Relaxed surfaces of Ag3Br (I4/mmm)

Miller indices refer to the conventional cell with roughly a = 4.1 Å, c = 20.6 Å. A slab's termination, or an adsorbate's site, needn't be the most stable one. Unless it was free, the lattice is the bulk crystal's, which may come from another functional.

A (001) slab (12 Ag and 4 Br atoms), relaxed in r2SCAN+rVV10:
16
Lattice="4.074 0 0 0 4.074 0 0 0 32.6481" pbc="T T F"
Br 0 0 7.156
Ag 2.037 0 9.083
Ag 0 2.037 9.083
Ag 0 0 11.137
Ag 2.037 2.037 11.138
Ag 2.037 0 13.191
Ag 0 2.037 13.191
Br 0 0 15.108
Br 2.037 2.037 17.54
Ag 2.037 0 19.457
Ag 0 2.037 19.457
Ag 0 0 21.51
Ag 2.037 2.037 21.511
Ag 2.037 0 23.565
Ag 0 2.037 23.565
Br 2.037 2.037 25.492
